Relaxed structures: P42/nmc HgI2(001) on P4/nmm NdOCl(001)

4 cells of HgI2(001) on 5 of NdOCl(001), with [010] along [120]; the film is strained by +2.4% and +2.4% in the plane and −3.2% along its normal. The learned potential PET-MAD placed the film on the substrate, for up to three pairs of terminations. DFT then relaxed up to 6 Å on each side of the interface, with the rest of the substrate held and the rest of the film rigid, and the same atoms of each slab alone.

The interface (30 Cl, 16 Hg, 32 I, 30 Nd and 30 O atoms), relaxed in r2SCAN+rVV10:
138
Lattice="4.0312 8.0624 0 -8.0624 4.0312 0 0 0 57.6" pbc="T T F"
Cl -6.047 4.033 7.048
Cl -2.016 4.033 7.048
Cl 2.015 4.033 7.048
Cl -2.016 8.064 7.048
Cl 2.015 8.064 7.048
Nd -4.029 2.016 8.485
Nd 0.002 2.016 8.485
Nd -4.029 6.047 8.485
Nd 0.002 6.047 8.485
Nd -4.029 10.078 8.485
O -2.011 2.016 9.728
O -8.057 4.032 9.731
O -4.026 4.032 9.731
O 0.005 4.032 9.731
O -6.042 6.048 9.728
O -2.011 6.048 9.728
O 2.02 6.048 9.728
O -4.026 8.064 9.731
O 0.005 8.064 9.731
O -2.011 10.079 9.728
Nd -6.044 4.033 10.968
Nd -2.013 4.033 10.968
Nd -6.044 8.064 10.968
Nd -2.013 8.064 10.968
Nd 2.018 8.064 10.968
Cl -4.031 2.016 12.36
Cl 0 2.016 12.36
Cl -4.031 6.047 12.36
Cl 0 6.047 12.36
Cl -4.031 10.078 12.36
Cl -6.047 4.031 14.092
Cl -2.016 4.031 14.092
Cl 2.016 4.031 14.092
Cl -2.016 8.062 14.092
Cl 2.016 8.062 14.092
Nd -4.031 2.016 15.423
Nd 0 2.016 15.423
Nd -4.031 6.047 15.423
Nd 0 6.047 15.423
Nd -4.031 10.078 15.423
O 0 0 16.609
O -2.016 2.016 16.609
O -4.031 4.031 16.609
O 0 4.031 16.609
O -6.047 6.047 16.609
O -2.016 6.047 16.609
O 2.016 6.047 16.609
O -4.031 8.062 16.609
O 0 8.062 16.609
O -2.016 10.078 16.609
Nd -6.047 4.031 17.795
Nd -2.016 4.031 17.795
Nd 2.016 4.031 17.795
Nd -2.016 8.062 17.795
Nd 2.016 8.062 17.795
Cl -4.031 2.016 19.125
Cl 0 2.016 19.125
Cl -4.031 6.047 19.125
Cl 0 6.047 19.125
Cl -4.031 10.078 19.125
Cl -6.047 4.031 20.858
Cl -2.016 4.031 20.858
Cl 2.016 4.031 20.858
Cl -2.016 8.062 20.858
Cl 2.016 8.062 20.858
Nd -4.03 2.015 22.193
Nd 0.002 2.017 22.197
Nd -4.03 6.045 22.207
Nd -0.001 6.043 22.196
Nd -4.031 10.076 22.192
O 0.001 0.004 23.375
O -2.019 2.016 23.375
O -4.031 4.03 23.387
O 0.001 4.03 23.376
O -6.048 6.047 23.393
O -2.013 6.044 23.393
O 2.021 6.044 23.374
O -4.03 8.061 23.386
O 0 8.057 23.375
O -2.015 10.077 23.362
Nd -6.048 4.021 24.567
Nd -2.013 4.026 24.571
Nd 2.015 4.034 24.571
Nd -2.013 8.07 24.566
Nd 2.016 8.061 24.557
Cl -0.064 10.031 25.942
Cl -3.97 10.12 25.942
Cl -0.078 2.059 25.97
Cl -4.028 6.046 26.011
Cl 0.082 6 25.966
I -2.563 3.154 29.068
I -6.812 4.604 29.052
I -1.246 7.421 29.058
I -5.496 8.872 29.064
Hg -0.598 1.841 30.722
Hg 0.62 6.161 30.722
Hg -4.668 3.79 30.794
Hg -3.394 8.211 30.792
I 2.016 8.034 32.35
I 0.001 4.002 32.455
I -4.046 6.01 32.46
I -2.027 10.046 32.47
I -3.024 2.989 35.029
I -7.055 5.004 35.029
I -1.008 7.02 35.029
I -5.04 9.036 35.029
Hg -2.026 5.009 36.743
Hg -6.057 7.025 36.743
Hg -0.01 9.041 36.743
Hg -4.042 11.056 36.743
I -0.015 3.993 38.461
I -4.046 6.009 38.461
I 2.001 8.025 38.461
I -2.03 10.04 38.461
I -3.035 2.991 41.11
I -7.066 5.007 41.11
I -1.019 7.022 41.11
I -5.051 9.038 41.11
Hg -1.024 1.981 42.825
Hg -5.055 3.997 42.825
Hg 0.992 6.013 42.825
Hg -3.039 8.028 42.825
I -0.001 3.995 44.54
I -4.032 6.011 44.54
I 2.014 8.026 44.54
I -2.017 10.042 44.54
I -3.031 2.973 47.142
I -7.063 4.988 47.142
I -1.016 7.004 47.142
I -5.047 9.02 47.142
Hg -2.026 4.987 48.855
Hg -6.057 7.003 48.855
Hg -0.01 9.018 48.855
Hg -4.041 11.034 48.855
I -0.01 3.981 50.57
I -4.041 5.996 50.57
I 2.005 8.012 50.57
I -2.026 10.027 50.57

The strained slab of P42/nmc HgI2(001) alone (16 Hg and 32 I atoms), relaxed in r2SCAN+rVV10:
48
Lattice="4.0312 8.0624 0 -8.0624 4.0312 0 0 0 34.56" pbc="T T F"
I -3.027 2.958 6.503
I -7.048 4.992 6.503
I -1.03 6.995 6.5
I -5.047 9.036 6.501
Hg -0.998 1.966 8.217
Hg -5.025 3.993 8.216
Hg 0.998 6.013 8.217
Hg -3.033 8.029 8.215
I -0.01 3.992 9.928
I -4.036 6.011 9.934
I 2.009 8.024 9.932
I -2.022 10.043 9.928
I -3.031 2.983 12.519
I -7.062 4.999 12.519
I -1.015 7.014 12.519
I -5.046 9.03 12.519
Hg -2.033 5.004 14.233
Hg -6.064 7.019 14.233
Hg -0.017 9.035 14.233
Hg -4.048 11.051 14.233
I -0.021 3.988 15.951
I -4.053 6.003 15.951
I 1.994 8.019 15.951
I -2.037 10.035 15.951
I -3.042 2.985 18.6
I -7.073 5.001 18.6
I -1.026 7.017 18.6
I -5.057 9.032 18.6
Hg -1.03 1.976 20.314
Hg -5.061 3.991 20.314
Hg 0.985 6.007 20.314
Hg -3.046 8.023 20.314
I -0.008 3.99 22.03
I -4.039 6.005 22.03
I 2.008 8.021 22.03
I -2.023 10.036 22.03
I -3.038 2.967 24.631
I -7.069 4.983 24.631
I -1.023 6.998 24.631
I -5.054 9.014 24.631
Hg -2.032 4.982 26.345
Hg -6.064 6.997 26.345
Hg -0.017 9.013 26.345
Hg -4.048 11.028 26.345
I -0.017 3.975 28.06
I -4.048 5.99 28.06
I 1.999 8.006 28.06
I -2.033 10.022 28.06
